Relaxed structures: Ia-3 Ho2O3(100) on I-4 Cu2ZnSnS4(100)

1 cell of Ho2O3(100) on 2 of Cu2ZnSnS4(100), with [010] along [001]; the film is strained by +2.8% and +2.6% in the plane and −3.0% along its normal. The learned potential PET-MAD placed the film on the substrate, for up to three pairs of terminations. DFT then relaxed up to 6 Å on each side of the interface, with the rest of the substrate held and the rest of the film rigid, and the same atoms of each slab alone.

The interface (36 Cu, 64 Ho, 96 O, 72 S, 18 Sn and 18 Zn atoms), relaxed in r2SCAN+rVV10:
304
Lattice="0 10.7689 0 -10.7916 0 0 0 0 60.48" pbc="T T F"
S -9.363 9.623 6.519
S -3.967 9.623 6.519
S -6.854 6.584 6.584
S -1.458 6.584 6.584
Sn -8.13 8.156 7.833
Sn -2.735 8.156 7.833
Cu -10.537 10.191 8.226
Cu -5.141 10.191 8.226
Zn -5.644 5.97 8.283
Zn -0.248 5.97 8.283
Cu -8.105 2.675 9.051
Cu -2.709 2.675 9.051
S -9.551 1.166 9.377
S -4.156 1.166 9.377
S -6.653 4.163 9.429
S -1.258 4.163 9.429
S -9.369 6.748 9.527
S -3.973 6.748 9.527
S -6.733 9.38 9.508
S -1.338 9.38 9.508
Cu -8.063 5.372 10.804
Cu -2.667 5.372 10.804
Cu -10.773 8.05 10.788
Cu -5.377 8.05 10.788
Zn -8.083 10.719 10.802
Zn -2.687 10.719 10.802
Sn -10.763 2.676 10.892
Sn -5.367 2.676 10.892
S -6.69 6.687 12.104
S -1.294 6.687 12.104
S -9.53 9.462 12.142
S -4.134 9.462 12.142
S -9.329 4.11 12.238
S -3.933 4.11 12.238
S -6.816 1.28 12.267
S -1.42 1.28 12.267
Cu -5.396 0 13.53
Cu 0 0 13.53
Cu -8.094 2.692 13.53
Cu -2.698 2.692 13.53
Zn -5.396 5.385 13.53
Zn 0 5.385 13.53
Sn -8.094 8.077 13.53
Sn -2.698 8.077 13.53
S -9.399 1.3 14.8
S -4.003 1.3 14.8
S -6.823 4.085 14.835
S -1.428 4.085 14.835
S -6.666 9.469 14.923
S -1.27 9.469 14.923
S -9.486 6.684 14.958
S -4.091 6.684 14.958
Zn -8.094 0 16.228
Zn -2.698 0 16.228
Sn -5.396 2.692 16.228
Sn 0 2.692 16.228
Cu -8.094 5.385 16.228
Cu -2.698 5.385 16.228
Cu -5.396 8.077 16.228
Cu 0 8.077 16.228
S -6.701 6.684 17.498
S -1.305 6.684 17.498
S -9.521 9.469 17.533
S -4.125 9.469 17.533
S -9.364 4.085 17.621
S -3.968 4.085 17.621
S -6.789 1.3 17.656
S -1.393 1.3 17.656
Cu -5.396 0 18.926
Cu 0 0 18.926
Cu -8.094 2.692 18.926
Cu -2.698 2.692 18.926
Zn -5.396 5.385 18.926
Zn 0 5.385 18.926
Sn -8.094 8.077 18.926
Sn -2.698 8.077 18.926
S -9.399 1.3 20.196
S -4.003 1.3 20.196
S -6.823 4.085 20.231
S -1.428 4.085 20.231
S -6.666 9.469 20.319
S -1.27 9.469 20.319
S -9.486 6.684 20.353
S -4.091 6.684 20.353
Zn -8.094 0 21.624
Zn -2.698 0 21.624
Sn -5.396 2.692 21.624
Sn 0 2.692 21.624
Cu -8.094 5.385 21.624
Cu -2.698 5.385 21.624
Cu -5.396 8.077 21.624
Cu 0 8.077 21.624
S -6.701 6.684 22.894
S -1.305 6.684 22.894
S -9.521 9.469 22.929
S -4.125 9.469 22.929
S -9.364 4.085 23.017
S -3.968 4.085 23.017
S -6.789 1.3 23.051
S -1.393 1.3 23.051
Cu -5.396 0 24.322
Cu 0 0 24.322
Cu -8.094 2.692 24.322
Cu -2.698 2.692 24.322
Zn -5.396 5.385 24.322
Zn 0 5.385 24.322
Sn -8.094 8.077 24.322
Sn -2.698 8.077 24.322
S -9.375 1.273 25.588
S -3.98 1.289 25.6
S -6.841 4.106 25.593
S -1.443 4.085 25.632
S -9.516 6.707 25.742
S -6.629 9.444 25.721
S -1.281 9.495 25.712
S -4.092 6.656 25.765
Sn -0.043 2.627 26.989
Sn -5.426 2.687 26.967
Cu -8.139 5.367 26.978
Cu -0.035 8.092 27.04
Zn -8.07 10.734 27.024
Zn -2.687 0.01 27.098
Cu -2.771 5.276 27.062
Cu -5.346 8.082 27.085
S -6.783 6.704 28.242
S -1.435 6.723 28.239
S -9.342 3.992 28.329
S -9.487 9.439 28.319
S -6.69 1.225 28.445
S -4.02 9.413 28.385
S -1.44 1.394 28.541
S -4.02 3.954 28.558
Zn -10.455 5.759 29.196
Zn -5.04 5.859 29.383
Cu -8.056 2.448 29.55
Cu -0.286 10.508 29.457
Cu -5.218 0.047 29.821
Sn -8.075 8.091 29.824
Cu -3.833 2.218 29.869
Sn -2.506 8.194 29.921
S -9.583 6.665 31.034
S -6.762 9.66 31.023
O -3.853 0.832 31.081
S -4.054 6.799 31.138
O -8.68 2.721 31.244
S -1.108 9.577 31.302
Ho -7.617 1.231 32.418
Ho -2.187 1.472 32.404
Ho -9.579 4.044 32.706
Ho -4.452 9.616 32.71
O -0.375 2.405 33.328
O -5.833 0.535 33.48
O -3.004 8.128 33.499
O -3.209 2.9 33.554
O -8.209 5.549 33.555
O -8.726 10.717 33.63
O -2.968 0.101 33.881
O -8.297 2.757 33.992
O -0.204 5.243 33.959
O -5.653 8.489 34.089
Ho -1.632 3.84 34.8
Ho -9.623 6.67 34.78
Ho -4.273 7.031 34.833
Ho -9.842 1.385 34.877
Ho -4.405 1.548 34.877
Ho -1.8 9.223 34.863
Ho -7.083 9.887 34.905
Ho -7.209 4.412 35.024
O -2.851 5.494 35.828
O -0.548 0.052 35.861
O -5.864 2.866 35.893
O -8.269 8.21 35.856
O -5.783 5.762 36.15
O -0.386 7.916 36.071
O -5.437 -0.001 36.235
O -0.051 2.956 36.202
O -3.276 8.381 36.232
O -8.718 5.345 36.259
O -8.397 0.34 36.418
O -2.963 2.601 36.373
Ho -4.35 4.186 37.06
Ho -9.792 9.508 37.051
Ho -6.72 1.454 37.436
Ho -1.335 1.486 37.419
Ho -1.994 6.835 37.391
Ho -7.402 6.881 37.415
Ho -9.796 4.131 37.785
Ho -4.38 9.581 37.776
O -2.96 0.386 38.497
O -8.355 2.564 38.497
O -0.38 5.771 38.497
O -5.776 7.949 38.497
O -5.441 2.983 38.651
O -3.294 5.352 38.651
O -8.69 8.367 38.651
O -0.045 10.736 38.651
O -5.867 0.085 39.009
O -0.471 2.865 39.009
O -8.264 5.469 39.009
O -2.869 8.25 39.009
Ho -9.764 1.475 39.969
Ho -4.368 1.475 39.969
Ho -7.066 3.827 39.969
Ho -1.67 4.508 39.969
Ho -9.763 6.859 39.969
Ho -4.368 6.86 39.969
Ho -7.066 9.212 39.969
Ho -1.67 9.892 39.969
O -8.264 0.085 40.93
O -2.869 2.865 40.929
O -5.867 5.47 40.93
O -0.471 8.25 40.929
O -8.691 2.983 41.287
O -0.045 5.352 41.288
O -5.441 8.368 41.287
O -3.295 10.736 41.288
O -0.38 0.386 41.441
O -5.776 2.564 41.441
O -2.96 5.77 41.442
O -8.355 7.949 41.441
Ho -4.368 4.167 42.178
Ho -9.764 9.552 42.178
Ho -7.417 1.476 42.515
Ho -2.021 1.475 42.515
Ho -6.715 6.86 42.515
Ho -1.319 6.86 42.515
Ho -9.764 4.167 42.852
Ho -4.368 9.552 42.852
O -5.776 0.386 43.589
O -0.38 2.564 43.588
O -8.355 5.77 43.588
O -2.96 7.949 43.588
O -3.294 2.983 43.742
O -5.441 5.352 43.742
O -0.045 8.368 43.742
O -8.69 10.736 43.742
O -2.869 0.085 44.1
O -8.265 2.865 44.101
O -0.472 5.47 44.1
O -5.867 8.25 44.101
Ho -9.764 1.475 45.061
Ho -4.368 1.475 45.061
Ho -1.67 3.827 45.06
Ho -7.066 4.508 45.061
Ho -9.764 6.86 45.061
Ho -4.368 6.86 45.061
Ho -1.67 9.212 45.06
Ho -7.066 9.892 45.061
O -0.472 0.085 46.021
O -5.867 2.865 46.021
O -2.868 5.47 46.021
O -8.265 8.25 46.021
O -0.045 2.983 46.379
O -8.69 5.351 46.379
O -3.295 8.368 46.379
O -5.441 10.736 46.379
O -8.355 0.386 46.533
O -2.959 2.564 46.533
O -5.776 5.77 46.533
O -0.38 7.949 46.533
Ho -4.368 4.167 47.269
Ho -9.764 9.552 47.269
Ho -2.011 6.832 47.631
Ho -7.405 6.888 47.632
Ho -6.745 1.445 47.654
Ho -1.348 1.507 47.654
Ho -9.774 4.138 47.995
Ho -4.378 9.583 47.995
O -0.368 5.728 48.709
O -5.766 7.995 48.707
O -5.447 2.989 48.833
O -0.05 10.732 48.833
O -3.305 5.368 48.867
O -8.699 8.354 48.868
O -2.974 0.422 48.958
O -8.369 2.53 48.957
O -5.887 0.119 49.235
O -0.49 2.833 49.234
O -8.244 5.436 49.193
O -2.85 8.286 49.193
Ho -6.958 3.856 50.141
Ho -1.562 9.863 50.138
Ho -9.72 6.767 50.214
Ho -4.327 6.953 50.212
Ho -9.874 1.287 50.296
Ho -4.476 1.666 50.294
Ho -1.71 4.465 50.282
Ho -7.107 9.257 50.284
O -5.865 5.54 51.096
O -0.468 8.18 51.096
O -3.075 3.024 51.183
O -8.472 10.698 51.187
O -0.472 0.224 51.616
O -5.865 2.729 51.619
O -0.066 5.36 51.569
O -5.464 8.359 51.567
O -2.982 5.912 51.743
O -8.379 7.811 51.748
Ho -4.536 4.324 52.447
Ho -9.933 9.398 52.449
Ho -1.149 6.799 52.698
Ho -6.543 6.922 52.698
O -5.456 5.583 53.867
O -0.07 8.144 53.868

The strained slab of Ia-3 Ho2O3(100) alone (64 Ho and 96 O atoms), relaxed in r2SCAN+rVV10:
160
Lattice="0 10.7689 0 -10.7916 0 0 0 0 35.84" pbc="T T F"
O -3.264 0.185 6.704
O -8.659 2.76 6.704
Ho -7.585 1.424 7.855
Ho -2.19 1.521 7.855
Ho -9.605 3.983 8.104
Ho -4.21 9.731 8.104
O -5.749 0.538 8.789
O -0.353 2.407 8.789
O -8.286 5.583 8.898
O -2.89 8.13 8.898
O -3.265 2.955 8.959
O -8.661 10.758 8.959
O -2.88 0.155 9.443
O -8.275 2.789 9.443
O -0.265 5.278 9.366
O -5.66 8.436 9.366
Ho -1.637 3.852 10.226
Ho -9.659 6.647 10.214
Ho -4.263 7.066 10.214
Ho -7.033 9.862 10.226
Ho -9.809 1.373 10.294
Ho -4.413 1.572 10.294
Ho -7.187 4.483 10.37
Ho -1.791 9.23 10.37
O -2.858 5.502 11.239
O -8.254 8.212 11.239
O -0.493 0.045 11.287
O -5.888 2.9 11.287
O -5.771 5.798 11.529
O -0.375 7.915 11.53
O -0.042 2.953 11.612
O -5.438 10.761 11.612
O -8.697 5.335 11.65
O -3.3 8.379 11.65
O -8.366 0.333 11.79
O -2.97 2.612 11.79
Ho -4.359 4.201 12.46
Ho -9.755 9.513 12.46
Ho -6.722 1.458 12.825
Ho -1.326 1.487 12.825
Ho -1.999 6.824 12.813
Ho -7.395 6.89 12.813
Ho -9.784 4.126 13.189
Ho -4.388 9.587 13.189
O -2.954 0.383 13.902
O -8.35 2.562 13.902
O -0.375 5.768 13.903
O -5.771 7.946 13.903
O -5.436 2.981 14.056
O -3.289 5.349 14.056
O -8.685 8.365 14.056
O -0.04 10.733 14.056
O -5.862 0.082 14.415
O -0.466 2.862 14.415
O -8.259 5.467 14.414
O -2.864 8.247 14.415
Ho -9.758 1.472 15.375
Ho -4.363 1.472 15.375
Ho -7.061 3.825 15.375
Ho -1.665 4.505 15.375
Ho -9.758 6.857 15.375
Ho -4.363 6.857 15.375
Ho -7.061 9.209 15.375
Ho -1.665 9.889 15.375
O -8.259 0.082 16.335
O -2.864 2.863 16.335
O -5.862 5.467 16.335
O -0.466 8.247 16.335
O -8.685 2.98 16.693
O -0.04 5.349 16.693
O -5.436 8.365 16.693
O -3.289 10.733 16.694
O -0.375 0.383 16.847
O -5.771 2.562 16.847
O -2.954 5.767 16.847
O -8.35 7.946 16.847
Ho -4.363 4.164 17.583
Ho -9.758 9.549 17.583
Ho -7.411 1.473 17.921
Ho -2.016 1.472 17.921
Ho -6.71 6.857 17.921
Ho -1.314 6.857 17.92
Ho -9.759 4.164 18.258
Ho -4.363 9.549 18.258
O -5.771 0.383 18.994
O -0.375 2.561 18.994
O -8.35 5.767 18.994
O -2.954 7.946 18.994
O -3.289 2.98 19.148
O -5.436 5.349 19.148
O -0.04 8.365 19.148
O -8.685 10.733 19.148
O -2.863 0.082 19.506
O -8.259 2.863 19.506
O -0.467 5.467 19.506
O -5.862 8.247 19.506
Ho -9.758 1.472 20.466
Ho -4.362 1.472 20.467
Ho -1.665 3.825 20.466
Ho -7.061 4.505 20.466
Ho -9.758 6.857 20.466
Ho -4.363 6.857 20.466
Ho -1.665 9.209 20.466
Ho -7.061 9.889 20.467
O -0.466 0.082 21.427
O -5.862 2.863 21.427
O -2.863 5.467 21.427
O -8.26 8.247 21.426
O -0.04 2.98 21.785
O -8.685 5.349 21.785
O -3.289 8.365 21.784
O -5.436 10.733 21.785
O -8.35 0.383 21.939
O -2.954 2.562 21.938
O -5.771 5.767 21.939
O -0.375 7.946 21.938
Ho -4.362 4.165 22.675
Ho -9.759 9.549 22.675
Ho -2.006 6.829 23.037
Ho -7.4 6.886 23.037
Ho -6.739 1.442 23.06
Ho -1.343 1.504 23.059
Ho -9.768 4.135 23.401
Ho -4.372 9.58 23.401
O -0.363 5.725 24.115
O -5.761 7.992 24.113
O -5.442 2.986 24.238
O -0.044 10.73 24.239
O -3.3 5.365 24.273
O -8.694 8.351 24.274
O -2.969 0.419 24.364
O -8.364 2.528 24.363
O -5.881 0.117 24.641
O -0.484 2.83 24.64
O -8.239 5.433 24.599
O -2.845 8.283 24.599
Ho -6.953 3.853 25.546
Ho -1.556 9.861 25.544
Ho -9.715 6.764 25.62
Ho -4.322 6.95 25.617
Ho -9.869 1.284 25.701
Ho -4.471 1.663 25.7
Ho -1.704 4.463 25.688
Ho -7.102 9.255 25.69
O -5.86 5.537 26.502
O -0.463 8.177 26.502
O -3.069 3.022 26.589
O -8.467 10.695 26.592
O -0.467 0.222 27.022
O -5.86 2.726 27.025
O -0.061 5.357 26.975
O -5.459 8.356 26.972
O -2.977 5.909 27.149
O -8.373 7.809 27.154
Ho -4.53 4.322 27.852
Ho -9.928 9.395 27.855
Ho -1.144 6.796 28.104
Ho -6.538 6.919 28.103
O -5.451 5.58 29.273
O -0.065 8.141 29.274

The interface (36 Cu, 64 Ho, 96 O, 72 S, 18 Sn and 18 Zn atoms), relaxed in r2SCAN+rVV10:
304
Lattice="0 10.7689 0 -10.7916 0 0 0 0 60.48" pbc="T T F"
S -8.949 4.797 6.677
S -3.553 4.797 6.677
S -7.422 6.274 6.781
S -2.027 6.274 6.781
Sn -8.668 8.341 7.891
Sn -3.272 8.341 7.891
Zn -5.405 5.524 8.067
Zn -0.009 5.524 8.067
Cu -8.528 3.329 8.266
Cu -3.132 3.329 8.266
Cu -10.445 10.395 8.656
Cu -5.049 10.395 8.656
S -9.293 1.409 9.199
S -3.897 1.409 9.199
S -6.723 4.079 9.352
S -1.327 4.079 9.352
S -6.783 9.297 9.364
S -1.387 9.297 9.364
S -9.54 6.74 9.575
S -4.144 6.74 9.575
Cu -8.086 5.37 10.67
Cu -2.69 5.37 10.67
Zn -8.018 10.751 10.663
Zn -2.622 10.751 10.663
Sn -10.755 2.68 10.754
Sn -5.36 2.68 10.754
Cu -5.447 8.118 10.817
Cu -0.051 8.118 10.817
S -6.726 6.667 12.022
S -1.33 6.667 12.022
S -9.498 9.521 12.032
S -4.102 9.521 12.032
S -6.78 1.289 12.148
S -1.385 1.289 12.148
S -9.333 4.083 12.13
S -3.938 4.083 12.13
Cu -5.396 0 13.427
Cu 0 0 13.427
Cu -8.094 2.692 13.427
Cu -2.698 2.692 13.427
Zn -5.396 5.385 13.427
Zn 0 5.385 13.427
Sn -8.094 8.077 13.427
Sn -2.698 8.077 13.427
S -9.399 1.3 14.698
S -4.003 1.3 14.698
S -6.823 4.085 14.732
S -1.428 4.085 14.732
S -6.666 9.469 14.82
S -1.27 9.469 14.82
S -9.486 6.684 14.855
S -4.091 6.684 14.855
Zn -8.094 0 16.125
Zn -2.698 0 16.125
Sn -5.396 2.692 16.125
Sn 0 2.692 16.125
Cu -8.094 5.385 16.125
Cu -2.698 5.385 16.125
Cu -5.396 8.077 16.125
Cu 0 8.077 16.125
S -6.701 6.684 17.395
S -1.305 6.684 17.395
S -9.521 9.469 17.43
S -4.125 9.469 17.43
S -9.364 4.085 17.518
S -3.968 4.085 17.518
S -6.789 1.3 17.553
S -1.393 1.3 17.553
Cu -5.396 0 18.823
Cu 0 0 18.823
Cu -8.094 2.692 18.823
Cu -2.698 2.692 18.823
Zn -5.396 5.385 18.823
Zn 0 5.385 18.823
Sn -8.094 8.077 18.823
Sn -2.698 8.077 18.823
S -9.399 1.3 20.093
S -4.003 1.3 20.093
S -6.823 4.085 20.128
S -1.428 4.085 20.128
S -6.666 9.469 20.216
S -1.27 9.469 20.216
S -9.486 6.684 20.25
S -4.091 6.684 20.25
Zn -8.094 0 21.521
Zn -2.698 0 21.521
Sn -5.396 2.692 21.521
Sn 0 2.692 21.521
Cu -8.094 5.385 21.521
Cu -2.698 5.385 21.521
Cu -5.396 8.077 21.521
Cu 0 8.077 21.521
S -6.701 6.684 22.791
S -1.305 6.684 22.791
S -9.521 9.469 22.826
S -4.125 9.469 22.826
S -6.789 1.3 22.948
S -1.393 1.3 22.948
S -9.364 4.085 22.914
S -3.968 4.085 22.914
Cu -5.396 0 24.219
Cu 0 0 24.219
Cu -8.094 2.692 24.219
Cu -2.698 2.692 24.219
Zn -5.396 5.385 24.219
Zn 0 5.385 24.219
Sn -8.094 8.077 24.219
Sn -2.698 8.077 24.219
S -9.403 1.298 25.463
S -4.03 1.322 25.506
S -6.86 4.097 25.495
S -1.461 4.103 25.519
S -4.078 6.683 25.638
S -1.248 9.447 25.621
S -6.636 9.465 25.62
S -9.486 6.699 25.67
Zn -8.046 0.06 26.866
Sn -0.018 2.69 26.882
Sn -5.383 2.8 26.924
Cu -5.373 8.072 26.934
Zn -2.724 10.74 26.866
Cu -8.103 5.377 26.956
Cu -2.695 5.423 26.959
Cu -10.753 8.098 27.017
S -6.532 6.551 28.154
S -1.276 6.668 28.239
S -9.337 9.482 28.243
S -1.408 1.234 28.319
S -9.503 4.135 28.299
S -3.961 9.325 28.28
S -6.905 1.465 28.378
S -3.976 4.14 28.354
Cu -5.417 0 28.771
Cu -0.326 10.278 29.183
Cu -2.4 2.936 29.325
Cu -7.809 3.31 29.37
Sn -7.978 7.875 29.503
Zn -0.251 5.098 29.835
Sn -2.469 8.032 29.829
Zn -5.281 5.337 29.979
O -1.302 9.426 30.645
S -9.643 6.729 30.827
O -6.873 8.493 31.007
S -1.707 3.958 31.108
S -6.863 4.21 31.077
S -3.939 6.891 31.309
Ho -10.511 9.037 32.248
Ho -5.22 9.403 32.236
Ho -1.855 1.392 32.499
Ho -7.345 6.644 32.585
O -3.381 10.353 33.115
O -6.219 0.053 33.416
O -0.391 2.673 33.419
O -5.832 5.283 33.435
O -8.779 8.403 33.365
O -0.821 7.829 33.471
O -0.474 10.701 33.536
O -5.895 8.029 33.748
O -3.117 2.358 33.859
O -8.562 5.574 33.993
Ho -1.747 3.861 34.623
Ho -7.146 4.119 34.648
Ho -1.991 9.32 34.635
Ho -4.598 0.946 34.655
Ho -7.359 9.426 34.739
Ho -10.162 1.52 34.835
Ho -4.724 6.409 34.782
Ho -9.976 7.005 34.772
O -5.762 2.603 35.688
O -0.4 5.343 35.712
O -3.421 8.002 35.697
O -8.84 10.745 35.736
O -3.297 5.076 35.945
O -2.956 0.083 36.019
O -8.718 2.855 35.958
O -0.85 2.479 36.095
O -6.205 5.488 36.107
O -8.358 7.888 36.102
O -0.527 8.278 36.225
O -5.89 10.496 36.222
Ho -7.29 1.312 36.905
Ho -1.903 6.667 36.896
Ho -4.915 3.965 37.244
Ho -10.318 3.999 37.253
Ho -9.652 9.345 37.293
Ho -4.245 9.39 37.267
Ho -1.923 1.265 37.623
Ho -7.301 6.696 37.631
O -3.301 2.897 38.343
O -8.697 5.075 38.343
O -5.881 8.281 38.343
O -0.485 10.459 38.343
O -8.362 0.109 38.497
O -6.215 2.478 38.497
O -0.819 5.493 38.497
O -2.966 7.862 38.497
O -0.394 2.595 38.855
O -5.79 5.376 38.855
O -8.788 7.98 38.855
O -3.392 10.76 38.855
Ho -9.987 0.953 39.815
Ho -4.591 1.633 39.816
Ho -7.289 3.986 39.816
Ho -1.893 3.985 39.816
Ho -9.987 6.338 39.815
Ho -4.591 7.018 39.815
Ho -7.289 9.37 39.815
Ho -1.893 9.37 39.816
O -8.788 2.595 40.776
O -3.392 5.376 40.776
O -0.393 7.98 40.776
O -5.79 10.76 40.776
O -0.82 0.109 41.134
O -2.966 2.478 41.134
O -8.362 5.494 41.134
O -6.215 7.862 41.134
O -5.88 2.896 41.288
O -0.484 5.075 41.288
O -3.301 8.28 41.288
O -8.697 10.459 41.288
Ho -7.289 1.293 42.024
Ho -1.893 6.678 42.024
Ho -9.636 3.986 42.361
Ho -4.24 3.986 42.361
Ho -10.337 9.37 42.362
Ho -4.942 9.37 42.361
Ho -1.893 1.293 42.698
Ho -7.289 6.678 42.698
O -0.485 2.896 43.435
O -5.88 5.075 43.435
O -8.697 8.281 43.435
O -3.301 10.459 43.435
O -6.215 0.109 43.588
O -8.362 2.478 43.588
O -2.966 5.494 43.588
O -0.819 7.862 43.588
O -3.392 2.596 43.947
O -8.788 5.376 43.947
O -5.789 7.98 43.946
O -0.394 10.76 43.947
Ho -4.591 0.953 44.907
Ho -9.987 1.634 44.907
Ho -7.289 3.986 44.907
Ho -1.893 3.986 44.907
Ho -4.591 6.338 44.907
Ho -9.987 7.018 44.907
Ho -7.288 9.37 44.907
Ho -1.893 9.37 44.907
O -5.789 2.595 45.867
O -0.394 5.376 45.867
O -3.392 7.98 45.867
O -8.788 10.76 45.867
O -2.966 0.109 46.225
O -0.82 2.477 46.225
O -6.216 5.494 46.225
O -8.362 7.862 46.225
O -8.697 2.896 46.379
O -3.301 5.075 46.379
O -0.485 8.281 46.379
O -5.88 10.459 46.379
Ho -7.288 1.293 47.115
Ho -1.893 6.678 47.115
Ho -10.326 4.014 47.478
Ho -4.931 3.958 47.477
Ho -9.665 9.34 47.5
Ho -4.269 9.402 47.5
Ho -1.903 1.264 47.842
Ho -7.298 6.709 47.842
O -3.289 2.854 48.556
O -8.687 5.12 48.553
O -8.368 0.115 48.679
O -6.226 2.494 48.713
O -0.828 5.48 48.715
O -2.97 7.859 48.679
O -5.895 8.317 48.804
O -0.498 10.425 48.804
O -0.373 2.562 49.039
O -5.771 5.412 49.039
O -8.807 8.014 49.081
O -3.411 10.727 49.081
Ho -9.879 0.982 49.987
Ho -4.482 6.989 49.984
Ho -4.63 1.591 50.129
Ho -1.85 3.893 50.061
Ho -7.248 4.079 50.058
Ho -10.028 6.383 50.13
Ho -2.003 9.182 50.142
Ho -7.397 9.561 50.14
O -8.786 2.666 50.942
O -3.389 5.305 50.942
O -5.995 0.15 51.029
O -0.601 7.824 51.033
O -2.987 2.486 51.416
O -8.385 5.485 51.413
O -3.393 8.119 51.462
O -8.786 10.624 51.465
O -5.903 3.038 51.59
O -0.508 4.937 51.595
Ho -7.456 1.45 52.293
Ho -2.062 6.524 52.295
Ho -4.07 3.925 52.544
Ho -9.464 4.048 52.544
O -8.377 2.709 53.713
O -2.991 5.27 53.714
